Relaxed structures from a DFT study of RuO2 adsorbed on Ru(0001) precovered with 3.9 O per nm²

They can include metastable forms and reference structures, such as a clean host or a free molecule. Learned potentials proposed many of the starting structures, and made any amorphous part.

A slab (O6Ru65), relaxed in rev-vdW-DF2 with the first 32 atoms held:
71
Lattice="10.8425 0 0 -5.4212 9.3898 0 0 0 22.5" pbc="T T F"
Ru 0 1.565 6
Ru 2.711 1.565 6
Ru 5.421 1.565 6
Ru 8.132 1.565 6
Ru -1.355 3.912 6
Ru 1.355 3.912 6
Ru 4.066 3.912 6
Ru 6.777 3.912 6
Ru -2.711 6.26 6
Ru 0 6.26 6
Ru 2.711 6.26 6
Ru 5.421 6.26 6
Ru -4.066 8.607 6
Ru -1.355 8.607 6
Ru 1.355 8.607 6
Ru 4.066 8.607 6
Ru 1.355 0.783 8.138
Ru 4.066 0.783 8.138
Ru 6.777 0.783 8.138
Ru 9.487 0.783 8.138
Ru 0 3.13 8.138
Ru 2.711 3.13 8.138
Ru 5.421 3.13 8.138
Ru 8.132 3.13 8.138
Ru -1.355 5.477 8.138
Ru 1.355 5.477 8.138
Ru 4.066 5.477 8.138
Ru 6.777 5.477 8.138
Ru -2.711 7.825 8.138
Ru 0 7.825 8.138
Ru 2.711 7.825 8.138
Ru 5.421 7.825 8.138
Ru 4.068 3.905 10.247
Ru -4.057 8.61 10.238
Ru -1.389 8.611 10.236
Ru 4.102 8.615 10.243
Ru 0.018 1.579 10.27
Ru 2.692 1.584 10.307
Ru 5.449 1.564 10.293
Ru 8.11 1.563 10.296
Ru -1.343 3.905 10.257
Ru 1.351 3.916 10.321
Ru 6.768 3.878 10.292
Ru -2.693 6.267 10.277
Ru -0.002 6.255 10.266
Ru 2.715 6.252 10.274
Ru 5.406 6.258 10.275
Ru 1.366 8.61 10.279
Ru 4.053 0.761 12.302
Ru 6.777 5.465 12.296
Ru -0.174 7.787 12.311
Ru 2.902 7.79 12.327
Ru 1.384 0.829 12.447
Ru 9.469 0.755 12.37
Ru 0.046 3.122 12.449
Ru 2.67 3.11 12.394
Ru 5.504 3.066 12.402
Ru 8.03 3.102 12.395
Ru -1.389 5.54 12.375
Ru 4.088 5.539 12.383
Ru -2.644 7.772 12.371
Ru 5.379 7.752 12.371
Ru 6.786 0.808 12.515
Ru 1.345 5.538 12.473
O 4.1 3.903 13.537
O -1.442 3.959 13.557
O -4.042 8.507 13.555
O -0.083 1.507 13.66
Ru 1.355 7.853 14.136
O 6.757 0.287 14.444
O 1.331 6.002 14.401

A slab (O6Ru65), relaxed in rev-vdW-DF2 with the first 32 atoms held:
71
Lattice="10.8425 0 0 -5.4212 9.3898 0 0 0 22.5" pbc="T T F"
Ru 0 1.565 6
Ru 2.711 1.565 6
Ru 5.421 1.565 6
Ru 8.132 1.565 6
Ru -1.355 3.912 6
Ru 1.355 3.912 6
Ru 4.066 3.912 6
Ru 6.777 3.912 6
Ru -2.711 6.26 6
Ru 0 6.26 6
Ru 2.711 6.26 6
Ru 5.421 6.26 6
Ru -4.066 8.607 6
Ru -1.355 8.607 6
Ru 1.355 8.607 6
Ru 4.066 8.607 6
Ru 1.355 0.783 8.138
Ru 4.066 0.783 8.138
Ru 6.777 0.783 8.138
Ru 9.487 0.783 8.138
Ru 0 3.13 8.138
Ru 2.711 3.13 8.138
Ru 5.421 3.13 8.138
Ru 8.132 3.13 8.138
Ru -1.355 5.477 8.138
Ru 1.355 5.477 8.138
Ru 4.066 5.477 8.138
Ru 6.777 5.477 8.138
Ru -2.711 7.825 8.138
Ru 0 7.825 8.138
Ru 2.711 7.825 8.138
Ru 5.421 7.825 8.138
Ru -0.003 1.555 10.246
Ru -0.001 6.26 10.235
Ru 5.424 6.258 10.24
Ru 1.338 8.588 10.239
Ru 2.715 1.552 10.255
Ru 5.421 1.555 10.274
Ru 8.14 1.557 10.289
Ru -1.34 3.939 10.256
Ru 1.365 3.916 10.311
Ru 4.064 3.924 10.295
Ru 6.779 3.928 10.27
Ru -2.701 6.237 10.29
Ru 2.72 6.245 10.303
Ru -4.086 8.628 10.3
Ru -1.323 8.614 10.288
Ru 4.078 8.627 10.288
Ru -2.72 7.847 12.305
Ru 2.717 7.888 12.309
Ru 1.332 0.733 12.436
Ru 4.127 0.733 12.384
Ru 6.73 0.706 12.373
Ru 9.45 0.737 12.428
Ru -0.03 3.149 12.368
Ru 5.436 3.129 12.37
Ru 2.727 3.225 12.396
Ru 8.133 3.231 12.366
Ru -1.433 5.425 12.39
Ru 1.425 5.427 12.394
Ru 3.977 5.451 12.399
Ru 6.86 5.469 12.384
Ru 0 7.92 12.385
Ru 5.416 7.865 12.374
O -0.001 6.264 13.514
O 5.425 6.251 13.533
O -0.049 1.603 13.608
O 2.796 1.601 13.552
Ru 7.206 2.094 14.38
O 5.649 3.016 14.362
O 8.28 1.501 15.534

A slab (O6Ru65), relaxed in rev-vdW-DF2 with the first 32 atoms held:
71
Lattice="10.8425 0 0 -5.4212 9.3898 0 0 0 22.5" pbc="T T F"
Ru 0 1.565 6
Ru 2.711 1.565 6
Ru 5.421 1.565 6
Ru 8.132 1.565 6
Ru -1.355 3.912 6
Ru 1.355 3.912 6
Ru 4.066 3.912 6
Ru 6.777 3.912 6
Ru -2.711 6.26 6
Ru 0 6.26 6
Ru 2.711 6.26 6
Ru 5.421 6.26 6
Ru -4.066 8.607 6
Ru -1.355 8.607 6
Ru 1.355 8.607 6
Ru 4.066 8.607 6
Ru 1.355 0.783 8.138
Ru 4.066 0.783 8.138
Ru 6.777 0.783 8.138
Ru 9.487 0.783 8.138
Ru 0 3.13 8.138
Ru 2.711 3.13 8.138
Ru 5.421 3.13 8.138
Ru 8.132 3.13 8.138
Ru -1.355 5.477 8.138
Ru 1.355 5.477 8.138
Ru 4.066 5.477 8.138
Ru 6.777 5.477 8.138
Ru -2.711 7.825 8.138
Ru 0 7.825 8.138
Ru 2.711 7.825 8.138
Ru 5.421 7.825 8.138
Ru 4.077 3.909 10.242
Ru 0.017 1.575 10.296
Ru 2.7 1.579 10.298
Ru 5.437 1.572 10.287
Ru 8.114 1.564 10.282
Ru -1.347 3.914 10.257
Ru 1.36 3.893 10.301
Ru 6.775 3.89 10.296
Ru -2.689 6.27 10.254
Ru -0.022 6.255 10.278
Ru 2.729 6.254 10.273
Ru 5.398 6.267 10.294
Ru -4.052 8.594 10.255
Ru -1.379 8.602 10.255
Ru 1.362 8.607 10.268
Ru 4.083 8.602 10.252
Ru 4.067 0.746 12.303
Ru 9.471 0.766 12.299
Ru 1.335 5.52 12.327
Ru -0.043 7.792 12.341
Ru 6.762 0.82 12.405
Ru 1.352 0.875 12.393
Ru 0.086 3.074 12.398
Ru 2.639 3.083 12.402
Ru 5.505 3.103 12.387
Ru 8.072 3.074 12.379
Ru -1.344 5.508 12.436
Ru 4.085 5.546 12.393
Ru 6.755 5.47 12.369
Ru -2.652 7.817 12.437
Ru 2.786 7.757 12.357
Ru 5.324 7.799 12.383
O 4.077 3.903 13.531
O -4.143 8.669 13.548
O -1.333 3.803 13.554
O -2.787 6.214 13.657
O 6.755 0.514 14.393
Ru 1.353 8.094 14.366
O 1.328 6.821 15.474

A slab (O6Ru65), relaxed in rev-vdW-DF2 with the first 32 atoms held:
71
Lattice="10.8425 0 0 -5.4212 9.3898 0 0 0 22.5" pbc="T T F"
Ru 0 1.565 6
Ru 2.711 1.565 6
Ru 5.421 1.565 6
Ru 8.132 1.565 6
Ru -1.355 3.912 6
Ru 1.355 3.912 6
Ru 4.066 3.912 6
Ru 6.777 3.912 6
Ru -2.711 6.26 6
Ru 0 6.26 6
Ru 2.711 6.26 6
Ru 5.421 6.26 6
Ru -4.066 8.607 6
Ru -1.355 8.607 6
Ru 1.355 8.607 6
Ru 4.066 8.607 6
Ru 1.355 0.783 8.138
Ru 4.066 0.783 8.138
Ru 6.777 0.783 8.138
Ru 9.487 0.783 8.138
Ru 0 3.13 8.138
Ru 2.711 3.13 8.138
Ru 5.421 3.13 8.138
Ru 8.132 3.13 8.138
Ru -1.355 5.477 8.138
Ru 1.355 5.477 8.138
Ru 4.066 5.477 8.138
Ru 6.777 5.477 8.138
Ru -2.711 7.825 8.138
Ru 0 7.825 8.138
Ru 2.711 7.825 8.138
Ru 5.421 7.825 8.138
Ru 0.016 1.574 10.248
Ru 6.766 3.896 10.248
Ru -4.057 8.609 10.231
Ru -1.389 8.616 10.235
Ru 4.101 8.62 10.243
Ru 2.69 1.575 10.304
Ru 5.447 1.568 10.305
Ru 8.113 1.554 10.293
Ru -1.343 3.894 10.288
Ru 1.353 3.919 10.3
Ru 4.075 3.899 10.257
Ru -2.705 6.266 10.275
Ru 0.008 6.258 10.261
Ru 2.703 6.255 10.279
Ru 5.422 6.255 10.291
Ru 1.362 8.597 10.273
Ru 4.062 0.785 12.308
Ru -1.345 5.466 12.319
Ru -0.196 7.798 12.316
Ru 2.908 7.807 12.33
Ru 1.395 0.813 12.44
Ru 9.449 0.792 12.363
Ru 2.676 3.117 12.381
Ru 5.421 3.067 12.441
Ru 8.141 3.105 12.368
Ru -0.008 3.207 12.397
Ru 4.061 5.54 12.39
Ru 6.809 5.499 12.37
Ru 5.383 7.745 12.38
Ru -2.668 7.784 12.366
Ru 6.777 0.731 12.476
Ru 1.304 5.508 12.497
O -0.075 1.628 13.591
O 6.845 3.933 13.597
O 3.999 3.952 13.586
O -4.064 8.507 13.579
Ru 1.345 7.852 14.131
O 6.747 0.289 14.43
O 1.333 6.021 14.427

A slab (O6Ru65), relaxed in rev-vdW-DF2 with the first 32 atoms held:
71
Lattice="10.8425 0 0 -5.4212 9.3898 0 0 0 22.5" pbc="T T F"
Ru 0 1.565 6
Ru 2.711 1.565 6
Ru 5.421 1.565 6
Ru 8.132 1.565 6
Ru -1.355 3.912 6
Ru 1.355 3.912 6
Ru 4.066 3.912 6
Ru 6.777 3.912 6
Ru -2.711 6.26 6
Ru 0 6.26 6
Ru 2.711 6.26 6
Ru 5.421 6.26 6
Ru -4.066 8.607 6
Ru -1.355 8.607 6
Ru 1.355 8.607 6
Ru 4.066 8.607 6
Ru 1.355 0.783 8.138
Ru 4.066 0.783 8.138
Ru 6.777 0.783 8.138
Ru 9.487 0.783 8.138
Ru 0 3.13 8.138
Ru 2.711 3.13 8.138
Ru 5.421 3.13 8.138
Ru 8.132 3.13 8.138
Ru -1.355 5.477 8.138
Ru 1.355 5.477 8.138
Ru 4.066 5.477 8.138
Ru 6.777 5.477 8.138
Ru -2.711 7.825 8.138
Ru 0 7.825 8.138
Ru 2.711 7.825 8.138
Ru 5.421 7.825 8.138
Ru 5.422 1.551 10.239
Ru 5.423 6.268 10.247
Ru 1.379 8.636 10.242
Ru 0.011 1.552 10.266
Ru 2.706 1.553 10.254
Ru 8.139 1.551 10.285
Ru -1.337 3.924 10.265
Ru 1.339 3.92 10.289
Ru 4.065 3.917 10.282
Ru 6.776 3.921 10.26
Ru -2.705 6.248 10.275
Ru 0.004 6.247 10.27
Ru 2.711 6.242 10.274
Ru -4.079 8.613 10.304
Ru -1.384 8.633 10.261
Ru 4.072 8.613 10.292
Ru 8.122 3.205 12.301
Ru -0.005 7.962 12.275
Ru 1.38 0.729 12.437
Ru 9.399 0.725 12.392
Ru 4.038 0.765 12.421
Ru 6.868 0.763 12.389
Ru -0.033 3.207 12.376
Ru 2.715 3.22 12.391
Ru 5.453 3.151 12.351
Ru 4.034 5.396 12.371
Ru 6.804 5.401 12.367
Ru -2.648 7.813 12.406
Ru 2.645 7.862 12.416
Ru 5.427 7.871 12.388
Ru -1.456 5.435 12.473
Ru 1.451 5.429 12.469
O -0.097 1.596 13.547
O 5.424 6.255 13.526
O 5.516 1.584 13.568
O 2.704 1.677 13.634
O -1.995 6.65 14.004
O 2.013 6.661 13.987
Ru 0.009 6.622 14.151

A slab (O4Ru64), relaxed in rev-vdW-DF2 with the first 32 atoms held:
68
Lattice="10.8425 0 0 -5.4212 9.3898 0 0 0 22.5" pbc="T T F"
Ru 0 1.565 6
Ru 2.711 1.565 6
Ru 5.421 1.565 6
Ru 8.132 1.565 6
Ru -1.355 3.912 6
Ru 1.355 3.912 6
Ru 4.066 3.912 6
Ru 6.777 3.912 6
Ru -2.711 6.26 6
Ru 0 6.26 6
Ru 2.711 6.26 6
Ru 5.421 6.26 6
Ru -4.066 8.607 6
Ru -1.355 8.607 6
Ru 1.355 8.607 6
Ru 4.066 8.607 6
Ru 1.355 0.783 8.138
Ru 4.066 0.783 8.138
Ru 6.777 0.783 8.138
Ru 9.487 0.783 8.138
Ru 0 3.13 8.138
Ru 2.711 3.13 8.138
Ru 5.421 3.13 8.138
Ru 8.132 3.13 8.138
Ru -1.355 5.477 8.138
Ru 1.355 5.477 8.138
Ru 4.066 5.477 8.138
Ru 6.777 5.477 8.138
Ru -2.711 7.825 8.138
Ru 0 7.825 8.138
Ru 2.711 7.825 8.138
Ru 5.421 7.825 8.138
Ru -1.341 3.908 10.249
Ru 4.07 3.907 10.234
Ru -4.056 8.611 10.25
Ru 0.018 1.571 10.261
Ru 2.691 1.57 10.3
Ru 5.436 1.571 10.278
Ru 8.125 1.568 10.28
Ru 1.351 3.896 10.302
Ru 6.767 3.893 10.293
Ru -2.686 6.269 10.292
Ru -0.015 6.266 10.268
Ru 2.727 6.261 10.275
Ru 5.398 6.259 10.289
Ru -1.355 8.591 10.271
Ru 1.364 8.605 10.276
Ru 4.07 8.599 10.28
Ru 4.083 0.757 12.31
Ru 6.788 0.803 12.337
Ru 1.343 5.507 12.308
Ru 6.775 5.479 12.304
Ru -0.02 7.816 12.33
Ru 2.747 7.817 12.339
Ru 9.415 0.741 12.396
Ru 1.378 0.822 12.448
Ru 0.05 3.127 12.446
Ru 2.667 3.106 12.387
Ru 5.495 3.07 12.394
Ru 8.038 3.114 12.384
Ru -1.356 5.566 12.386
Ru 4.048 5.565 12.394
Ru -2.622 7.775 12.387
Ru 5.356 7.753 12.384
O 4.079 3.914 13.534
O -0.1 1.501 13.645
O -1.427 3.973 13.556
O -4.043 8.498 13.552
